Relaxed surfaces of Ta3GaC2 (P63/mmc)

Miller indices refer to the conventional cell with roughly a = 3.1 Å, c = 18.8 Å. A slab's termination, or an adsorbate's site, needn't be the most stable one. Unless it was free, the lattice is the bulk crystal's, which may come from another functional.

A (0001) slab with O added as an adsorbate (C16Ga8OTa24), relaxed in RPBE with the first 24 atoms held:
49
Lattice="6.2437 0 0 -3.1218 5.4072 0 0 0 31.8884" pbc="T T F"
Ga 0 0 6.136
Ga 3.122 0 6.136
Ga -1.561 2.704 6.136
Ga 1.561 2.704 6.136
Ta 0 1.802 8.417
Ta 3.122 1.802 8.417
Ta -1.561 4.506 8.417
Ta 1.561 4.506 8.417
C 1.561 0.901 9.675
C 4.683 0.901 9.675
C 0 3.605 9.675
C 3.122 3.605 9.675
Ta 0 0 11.002
Ta 3.122 0 11.002
Ta -1.561 2.704 11.002
Ta 1.561 2.704 11.002
C 0 1.802 12.322
C 3.122 1.802 12.322
C -1.561 4.506 12.322
C 1.561 4.506 12.322
Ta 1.561 0.901 13.585
Ta 4.683 0.901 13.585
Ta 0 3.605 13.585
Ta 3.122 3.605 13.585
Ga 0.006 0.003 15.806
Ga 3.116 0.003 15.806
Ga -1.561 2.704 15.803
Ga 1.561 2.697 15.806
Ta 1.561 0.901 18.023
Ta 4.683 0.904 18.005
Ta -0.003 3.603 18.005
Ta 3.124 3.603 18.005
C -0.006 1.806 19.268
C 3.128 1.806 19.268
C -1.561 4.499 19.268
C 1.561 4.506 19.259
Ta -1.561 2.704 20.613
Ta 1.561 2.72 20.589
Ta 0.014 5.399 20.589
Ta 3.108 5.399 20.589
C 1.561 0.901 21.841
C 4.683 0.902 21.936
C 0 3.605 21.936
C 3.122 3.605 21.936
Ta 1.561 4.506 23.095
Ta 0.047 1.775 23.18
Ta 3.074 1.775 23.18
Ta -1.561 4.561 23.18
O 1.561 0.901 24.385

A (0001) slab with O added as an adsorbate (C16Ga8OTa24), relaxed in RPBE with the first 24 atoms held:
49
Lattice="6.2437 0 0 -3.1218 5.4072 0 0 0 31.8884" pbc="T T F"
Ga 0 0 6.136
Ga 3.122 0 6.136
Ga -1.561 2.704 6.136
Ga 1.561 2.704 6.136
Ta 0 1.802 8.417
Ta 3.122 1.802 8.417
Ta -1.561 4.506 8.417
Ta 1.561 4.506 8.417
C 1.561 0.901 9.675
C 4.683 0.901 9.675
C 0 3.605 9.675
C 3.122 3.605 9.675
Ta 0 0 11.002
Ta 3.122 0 11.002
Ta -1.561 2.704 11.002
Ta 1.561 2.704 11.002
C 0 1.802 12.322
C 3.122 1.802 12.322
C -1.561 4.506 12.322
C 1.561 4.506 12.322
Ta 1.561 0.901 13.585
Ta 4.683 0.901 13.585
Ta 0 3.605 13.585
Ta 3.122 3.605 13.585
Ga 0 0 15.805
Ga -1.56 2.704 15.807
Ga 1.56 2.704 15.807
Ga 0 5.406 15.807
Ta 1.561 0.901 18.021
Ta 4.682 0.901 18.021
Ta 0 3.605 18.009
Ta 3.122 3.604 18.021
C 0 1.798 19.272
C 3.122 1.802 19.259
C -1.565 4.508 19.272
C 1.565 4.508 19.272
Ta 0 0 20.619
Ta -1.552 2.709 20.59
Ta 1.552 2.709 20.59
Ta 0 5.396 20.59
C 1.556 0.899 21.93
C 4.687 0.899 21.93
C 0 3.605 21.891
C 3.122 3.61 21.93
Ta 3.122 1.802 23.083
Ta 0 1.799 23.182
Ta -1.564 4.508 23.182
Ta 1.564 4.508 23.182
O 0 0 24.301
